Relaxed surfaces of CuNi2Te2 (Pmm2)

Miller indices refer to the conventional cell with roughly a = 3.9 Å, b = 3.8 Å, c = 6.0 Å. A slab's termination, or an adsorbate's site, needn't be the most stable one. Unless it was free, the lattice is the bulk crystal's, which may come from another functional.

A (010) slab (8 Cu, 16 Ni and 16 Te atoms), relaxed in r2SCAN:
40
Lattice="3.8791 0 0 0 11.8857 0 0 0 29.62" pbc="T T F"
Te 1.94 1.395 6.984
Te 0 4.622 8.254
Cu 0 1.501 8.681
Ni 1.94 3.111 8.853
Te 0 10.2 8.938
Ni 1.94 11.861 9.056
Ni 1.94 5.511 9.455
Ni 1.94 10.048 10.732
Te 1.94 7.524 10.886
Cu 0 11.867 10.943
Te 1.94 1.662 11.039
Cu 0 5.831 10.957
Ni 1.94 4.07 11.312
Te 0 10.029 12.827
Ni 1.94 11.762 12.845
Ni 1.94 5.944 12.886
Te 0 4.123 12.97
Cu 0 11.865 14.708
Te 1.94 1.59 14.794
Ni 1.94 4.151 14.797
Te 1.94 7.533 14.826
Ni 1.94 10.094 14.823
Cu 0 5.922 14.912
Te 0 10.066 16.65
Ni 1.94 0.002 16.734
Te 0 4.086 16.793
Ni 1.94 5.819 16.775
Ni 1.94 10.013 18.308
Te 1.94 7.605 18.581
Te 1.94 1.581 18.733
Cu 0 5.924 18.677
Cu 0 11.773 18.662
Ni 1.94 4.105 18.888
Ni 1.94 11.454 20.165
Ni 1.94 5.918 20.564
Te 0 4.257 20.682
Ni 1.94 9.054 20.767
Cu 0 7.444 20.939
Te 0 10.565 21.366
Te 1.94 7.338 22.636

A (010) slab (4 Cu, 8 Ni and 8 Te atoms), relaxed in r2SCAN with the first 10 atoms held:
20
Lattice="3.8791 0 0 0 5.9429 0 0 0 27.7" pbc="T T F"
Te 0 4.123 10.97
Ni 1.94 5.902 10.97
Cu 0 0.001 12.89
Te 1.94 1.624 12.89
Ni 1.94 4.177 12.89
Te 0 4.123 14.81
Ni 1.94 5.902 14.81
Cu 0 0.001 16.73
Te 1.94 1.624 16.73
Ni 1.94 4.177 16.73
Te 0 4.281 6.974
Ni 1.94 5.733 7.371
Te 1.94 1.62 9.048
Cu 0 5.919 9.028
Ni 1.94 4.079 9.159
Te 0 4.062 18.615
Ni 1.94 0.035 18.66
Ni 1.94 4.021 20.128
Cu 0 0.161 20.198
Te 1.94 1.619 20.814

A (110) slab (12 Cu, 24 Ni and 24 Te atoms), relaxed in r2SCAN with the first 24 atoms held:
60
Lattice="8.0691 0 0 0.6847 8.04 0 0 0 30.634" pbc="T T F"
Ni 6.23 1.941 12.588
Cu 4.415 3.98 12.588
Ni 2.538 5.961 12.588
Cu 0.722 8 12.588
Te 2.166 0.043 13.953
Ni 4.046 1.77 13.953
Te 2.16 3.743 13.953
Te 6.543 4.063 13.953
Ni 8.423 5.79 13.953
Te 6.537 7.763 13.953
Cu 6.28 1.949 15.317
Ni 4.403 3.931 15.317
Cu 2.587 5.969 15.317
Ni 0.711 7.951 15.317
Te 4.025 1.713 16.682
Te 0.339 2.032 16.682
Ni 2.219 3.759 16.682
Te 8.402 5.733 16.682
Te 4.715 6.052 16.682
Ni 6.596 7.779 16.682
Ni 6.268 1.901 18.046
Cu 4.452 3.939 18.046
Ni 2.575 5.921 18.046
Cu 0.76 7.959 18.046
Te 5.943 0.371 8.097
Te 6.114 4.317 8.077
Te 2.703 7.946 8.188
Te 2.317 3.53 8.363
Ni 4.87 6.708 8.844
Ni 3.781 1.524 8.889
Cu 7.46 6.223 8.885
Ni 8.199 3.954 9.495
Cu 2.495 5.92 9.748
Cu 6.079 2.384 9.846
Ni 4.282 4.148 9.773
Ni 0.794 7.906 9.861
Ni 6.444 8.03 10.713
Te 0.22 2.029 11.099
Ni 2.169 3.72 11.056
Te 8.419 5.785 11.279
Te 4.705 6.161 11.287
Te 3.946 1.769 11.358
Te 6.535 7.759 19.302
Ni 4.097 1.694 19.376
Te 2.867 8.008 19.448
Te 2.142 3.805 19.45
Te 6.591 3.912 19.543
Ni 8.43 5.707 19.663
Cu 4.769 5.832 19.733
Ni 7.999 0.044 20.745
Ni 2.583 5.879 20.804
Ni 4.321 3.665 20.939
Cu 6.257 1.887 21.019
Ni 2.312 1.931 21.077
Ni 6.354 7.547 21.831
Te 8.451 6.05 22.173
Cu 2.602 7.779 22.343
Te 4.522 5.861 22.433
Te 0.317 1.793 22.549
Te 4.236 1.58 22.563

A (001) slab (3 Cu, 6 Ni and 6 Te atoms), relaxed in r2SCAN with the first 5 atoms held:
15
Lattice="3.84 0 0 0 3.8791 0 0 0 29.5894" pbc="T T F"
Te 1.92 0 13.073
Ni 0 1.94 13.127
Cu 0 0 14.893
Ni 1.92 1.94 14.851
Te 0 1.94 16.517
Te 1.92 0 7.005
Ni 0 1.94 7.383
Cu 0 0 8.948
Ni 1.92 1.94 8.923
Te 0 1.94 10.561
Te 1.92 0 18.984
Ni 0 1.94 19.094
Cu 0 0 20.843
Ni 1.92 1.94 20.783
Te 0 1.94 22.468

A (012) slab (6 Cu, 12 Ni and 12 Te atoms), relaxed in r2SCAN with the first 10 atoms held:
30
Lattice="3.8791 0 0 0 9.7108 0 0 0 27.5586" pbc="T T F"
Te 0 4.042 11.83
Cu 0 6.674 12.095
Ni 1.94 2.556 13.048
Ni 1.94 5.13 13.237
Te 1.94 7.668 13.379
Te 0 1.005 14.18
Cu 0 3.637 14.445
Ni 1.94 9.23 15.398
Ni 1.94 2.093 15.587
Te 1.94 4.631 15.729
Te 0 0.262 7.187
Cu 0 2.682 8.249
Te 1.94 4.155 8.493
Ni 1.94 8.738 8.524
Ni 1.94 1.416 8.64
Te 0 7.121 9.406
Cu 0 0.094 9.812
Ni 1.94 5.511 10.675
Ni 1.94 8.113 10.928
Te 1.94 0.946 11.132
Te 0 7.735 16.441
Cu 0 0.636 16.802
Ni 1.94 6.419 17.415
Ni 1.94 8.802 17.962
Te 1.94 1.612 18.111
Ni 1.94 4.077 18.271
Cu 0 7.373 19.063
Ni 1.94 6.005 19.709
Te 0 4.5 19.833
Te 1.94 8.336 20.471
